Relaxed crystal structures

CH3ON5 (Cc), relaxed in r2SCAN+rVV10:
{"group": "Cc", "cell": {"a": 11.615, "b": 3.476, "c": 10.146, "beta": 114.91}, "sites": [["C", "4a", 0, 0.108, 0], ["H", "4a", 0.0603, 0.1881, 0.7119], ["H", "4a", 0.3222, 0.4796, 0.981], ["H", "4a", 0.3312, 0.2523, 0.3382], ["O", "4a", 0.0401, 0.4324, 0.8178], ["N", "4a", 0.0765, 0.2562, 0.9426], ["N", "4a", 0.0797, 0.0348, 0.6287], ["N", "4a", 0.1988, 0.205, 0.0364], ["N", "4a", 0.201, 0.029, 0.1488], ["N", "4a", 0.3748, 0.377, 0.438]]}

C2H6O2Se (C2/c), relaxed in r2SCAN+rVV10:
{"group": "C2/c", "cell": {"a": 8.711, "b": 8.394, "c": 6.647, "beta": 120.38}, "sites": [["C", "8f", 0.0593, 0.2116, 0.0652], ["H", "8f", 0.0615, 0.1454, 0.5505], ["H", "8f", 0.0979, 0.296, -0.0263], ["H", "8f", 0.1685, 0.1345, 0.1844], ["O", "8f", 0.1749, 0.4502, 0.4276], ["Se", "4e", 0, 0.3451, 0.25]]}

C2H6O2Se (C2/c), relaxed in r2SCAN+rVV10:
{"group": "C2/c", "cell": {"a": 11.668, "b": 4.667, "c": 8.103, "beta": 99.37}, "sites": [["C", "8f", 0.1157, 0.2098, 0.3593], ["H", "8f", 0.0685, 0.3885, 0.4029], ["H", "8f", 0.1627, 0.0946, 0.4669], ["H", "8f", 0.2427, 0.1561, 0.2372], ["O", "8f", 0.1905, 0.3155, 0.2531], ["Se", "4e", 0, 0.9341, 0.25]]}

LiGa(CO3)2 (R-3), relaxed in r2SCAN+rVV10:
{"group": "R-3", "cell": {"a": 4.561, "c": 14.679}, "sites": [["Li", "3a", 0, 0, 0], ["Ga", "3b", 0, 0, 0.5], ["C", "6c", 0, 0, 0.2443], ["O", "18f", 0.0132, 0.2879, 0.2452]]}
